Relaxed surfaces of KBi2 (C2/m)

Miller indices refer to the conventional cell with roughly a = 14.4 Å, b = 4.4 Å, c = 7.2 Å, beta = 95.0°. A slab's termination, or an adsorbate's site, needn't be the most stable one. Unless it was free, the lattice is the bulk crystal's, which may come from another functional.

A (001) slab (8 Bi and 4 K atoms), relaxed in r2SCAN+rVV10:
12
Lattice="4.4649 0 0 2.2325 7.208 0 0 0 27.9046" pbc="T T F"
K 4.465 5.505 7.959
Bi 4.465 0.996 8.878
Bi 2.232 2.985 9.397
Bi 4.465 4.828 11.407
Bi 2.232 6.9 11.645
K 2.232 2.36 13.006
K 4.465 5.862 14.898
Bi 4.465 1.322 16.259
Bi 2.232 3.394 16.497
Bi 4.465 5.237 18.507
Bi 4.465 0.018 19.026
K 2.232 2.717 19.946

A (100) slab (8 Bi and 4 K atoms), relaxed in r2SCAN+rVV10:
12
Lattice="4.4649 0 0 0 7.1385 0 0 0 28.2095" pbc="T T F"
Bi 0 5.573 7.923
K 0 1.962 8.483
Bi 2.232 5.495 9.952
Bi 2.232 1.133 11.261
K 0 4.067 12.453
Bi 0 0.525 13.257
Bi 2.232 5.59 14.952
K 2.232 2.048 15.756
Bi 0 4.981 16.948
Bi 0 0.62 18.257
K 2.232 4.153 19.727
Bi 2.232 0.542 20.286

A (310) slab (20 Bi and 10 K atoms), relaxed in r2SCAN+rVV10:
30
Lattice="7.1385 0 0 -0.3413 9.8333 0 0 0 29.5984" pbc="T T F"
Bi 4.815 0.126 7.673
K 3.634 3.489 7.719
Bi 5.053 7.057 8.049
K 1.47 7.604 8.349
Bi 0.367 1.069 8.626
Bi 0.041 4.044 8.722
Bi 4.869 6.919 11.046
K 3.914 0.465 11.119
Bi 5.256 3.915 11.055
Bi 0.313 1.076 11.724
K 1.717 4.539 11.911
Bi 0.497 7.948 11.988
Bi 5.165 3.937 14.211
Bi 5.584 0.973 14.537
K 3.782 7.399 14.532
K 1.991 1.524 15.067
Bi 0.189 7.95 15.062
Bi 0.608 4.986 15.387
Bi 5.276 0.974 17.61
K 4.056 4.383 17.688
Bi 5.46 7.846 17.874
Bi 0.517 5.007 18.543
K 1.859 8.458 18.479
Bi 0.904 2.004 18.552
Bi 5.732 4.879 20.876
Bi 5.406 7.853 20.973
K 4.304 1.319 21.249
Bi 0.72 1.865 21.549
K 2.14 5.434 21.879
Bi 0.958 8.797 21.925

A (31-1) slab (20 Bi and 10 K atoms), relaxed in r2SCAN+rVV10 with the first 8 atoms held:
30
Lattice="8.4199 0 0 -3.8409 9.0585 0 0 0 29.2146" pbc="T T F"
K -0.366 7.24 12.408
K 2.578 4.116 13.797
Bi 2.675 7.768 14.399
Bi 4.907 1.301 14.466
Bi -1.222 3.293 14.748
Bi 5.588 5.885 14.816
K 1.107 0.479 15.417
K 0.21 6.413 16.806
K 3.486 8.889 7.81
Bi -2.21 6.065 8.584
Bi 2.119 1.146 8.811
Bi -1.074 3.315 8.867
Bi 0.157 7.872 8.985
K 2.272 4.839 9.067
K 4.905 1.892 10.95
Bi 5.059 5.597 11.388
Bi 3.453 8.159 11.468
Bi 1.252 1.04 11.706
Bi -0.189 3.717 11.708
Bi 3.874 0.877 17.507
Bi 2.433 3.555 17.509
Bi 4.811 5.494 17.747
Bi 3.205 8.056 17.827
K 7.199 2.702 18.264
K -2.428 8.814 20.147
Bi -0.314 5.781 20.229
Bi 4.759 1.279 20.348
Bi 1.566 3.448 20.404
Bi 2.053 7.588 20.631
K 4.777 4.764 21.404

A (11-2) slab (20 Bi and 10 K atoms), relaxed in r2SCAN+rVV10:
30
Lattice="7.5458 0 0 2.9649 11.0413 0 0 0 29.7995" pbc="T T F"
Bi 6.815 6.343 8.314
K 5.065 9.338 8.581
Bi 2.079 7.248 8.739
K 7.657 3.525 10.27
Bi 8.376 9.411 10.492
Bi 3.231 5.198 10.66
K 3.721 1.591 11.155
Bi 5.877 6.533 11.16
Bi 3.309 10.981 11.165
Bi 4.648 8.828 12.851
K 8.924 6.948 13.185
Bi 6.648 1.715 13.324
Bi 7.24 10.171 13.66
Bi 1.741 3.075 13.99
K 4.849 4.853 14.098
K 2.754 10.157 15.702
Bi 2.897 0.893 15.81
Bi 7.909 4.839 16.14
Bi 5.536 2.253 16.476
K 6.225 8.062 16.614
Bi 2.955 6.182 16.949
K 0.917 2.378 18.645
Bi 4.294 4.028 18.635
Bi 9.271 8.477 18.639
Bi 4.372 9.812 19.139
Bi 6.772 5.599 19.308
K 4.527 0.443 19.53
Bi 5.524 7.762 21.061
K 2.538 5.672 21.218
Bi 8.334 8.666 21.486

A (11-2) slab (28 Bi and 14 K atoms), relaxed in r2SCAN+rVV10:
42
Lattice="7.5458 0 0 2.9649 11.0413 0 0 0 35.3083" pbc="T T F"
Bi 6.804 6.346 8.354
K 5.054 9.339 8.568
Bi 2.085 7.237 8.726
K 7.668 3.568 10.336
Bi 8.392 9.414 10.457
Bi 3.274 5.192 10.632
K 3.764 1.588 11.105
Bi 3.316 11.012 11.132
Bi 5.877 6.592 11.203
Bi 4.627 8.895 12.871
K 8.975 6.978 13.134
Bi 6.664 1.674 13.349
Bi 7.267 10.173 13.638
Bi 1.778 3 13.99
K 4.879 4.818 14.07
Bi 2.961 0.867 15.836
K 10.231 10.165 15.879
Bi 7.997 4.829 16.046
Bi 5.568 2.321 16.524
K 6.291 8.112 16.602
Bi 3.017 6.311 16.757
Bi 4.263 4.17 18.552
K 0.989 2.37 18.706
Bi 9.258 8.16 18.785
Bi 6.829 5.653 19.263
K 4.595 0.316 19.429
Bi 4.319 9.614 19.472
K 2.401 5.664 21.238
Bi 5.502 7.481 21.318
Bi 7.559 0.308 21.67
Bi 8.162 8.808 21.959
K 5.851 3.503 22.174
Bi 2.653 1.587 22.437
Bi 1.403 3.889 24.106
K 3.516 8.893 24.203
Bi 6.929 10.511 24.176
Bi 4.007 5.289 24.676
Bi 6.434 1.067 24.852
K 7.157 6.914 24.973
Bi 5.196 3.244 26.583
K 2.226 1.143 26.74
Bi 8.022 4.135 26.955

A (31-2) slab (20 Bi and 10 K atoms), relaxed in r2SCAN+rVV10:
30
Lattice="9.8392 0 0 -3.5131 9.5227 0 0 0 28.4663" pbc="T T F"
K 3.011 1.984 8.146
Bi 9.47 0.975 8.933
Bi 6.504 1.054 9.195
Bi -0.219 8.497 9.882
Bi 6.704 7.911 10.236
K 6.436 4.395 10.358
K 3.16 7.21 10.622
Bi -0.221 2.992 11.246
Bi 2.753 3.53 11.299
Bi 6.638 0.987 12.195
Bi 3.604 0.765 12.301
K -0.701 6.417 12.753
K 0.149 0.061 13.319
Bi 2.629 5.264 13.822
Bi 5.609 5.72 13.819
Bi 6.548 2.952 14.647
Bi -0.311 3.408 14.645
K 2.169 8.611 15.148
K 3.019 2.255 15.713
Bi -1.286 7.906 16.165
Bi 5.519 7.685 16.272
Bi -0.435 5.142 17.167
Bi 2.539 5.68 17.22
K 8.996 1.462 17.844
K 5.721 4.277 18.109
Bi 5.453 0.761 18.23
Bi 2.537 0.175 18.584
Bi 5.653 7.618 19.272
Bi 2.687 7.697 19.533
K -0.693 6.688 20.32

A (312) slab (20 Bi and 10 K atoms), relaxed in r2SCAN+rVV10 with the first 10 atoms held:
30
Lattice="9.8392 0 0 4.0084 9.8338 0 0 0 26.6015" pbc="T T F"
Bi 6.829 2.007 11.304
K 4.491 7.279 11.706
K 10.305 5.412 12.524
Bi 3.958 0.851 12.926
Bi 6.804 4.383 13.218
Bi 0.944 0.727 13.384
Bi 3.79 4.259 13.676
K 11.291 9.531 14.078
K 7.265 7.665 14.895
Bi 10.758 3.103 15.297
K 10.776 8.854 7.099
Bi 4.03 6.682 8.194
Bi 7.275 9.19 8.374
Bi 4.32 9.681 8.504
Bi 11.152 5.831 9.032
K 7.491 5.216 9.121
K 3.45 2.804 9.911
Bi 10.882 8.434 10.58
Bi 9.827 1.97 10.789
Bi 7.938 8.229 11.145
Bi 3.818 6.715 15.456
Bi 7.76 3.14 15.812
Bi 10.714 6.51 16.021
K 4.298 2.306 16.691
K 4.265 9.727 17.481
Bi 10.444 9.113 17.569
Bi 7.436 5.263 18.098
Bi 4.481 5.754 18.227
Bi 7.726 8.261 18.407
K 10.819 6.09 19.502

A (113) slab (24 Bi and 12 K atoms), relaxed in r2SCAN+rVV10 with the first 16 atoms held:
36
Lattice="7.5458 0 0 3.9057 14.7353 0 0 0 28.4831" pbc="T T F"
Bi 2.647 8.162 11.908
K 3.271 0.265 12.1
K 4.57 11.321 12.255
Bi 5.193 3.424 12.448
Bi 7.584 9.304 13.002
Bi 6.482 6.014 13.417
Bi 8.872 11.895 13.972
K 1.95 3.997 14.164
K 6.889 0.318 14.319
Bi 3.872 7.156 14.511
Bi 6.263 13.037 15.066
Bi 5.161 9.747 15.481
Bi 3.646 0.892 16.036
K 8.175 7.73 16.228
K 5.568 4.051 16.383
Bi 10.097 10.889 16.575
Bi 9.187 14.528 7.972
K 6.96 2.889 8.089
Bi 2.781 1.423 8.355
Bi 5.52 13.59 9.31
Bi 3.843 4.023 9.791
K 8.46 11.412 9.958
K 5.665 7.126 10.221
Bi 10.484 14.389 10.672
Bi 8.918 5.498 10.81
Bi 7.817 2.392 11.424
Bi 1.022 1.924 17.059
Bi 3.827 13.553 17.673
Bi 2.261 4.662 17.811
K 7.08 11.925 18.262
K 4.285 7.639 18.525
Bi 4.995 0.293 18.693
Bi 7.224 5.461 19.173
Bi 6.058 2.892 20.128
K 1.879 1.426 20.394
Bi 3.557 4.523 20.511
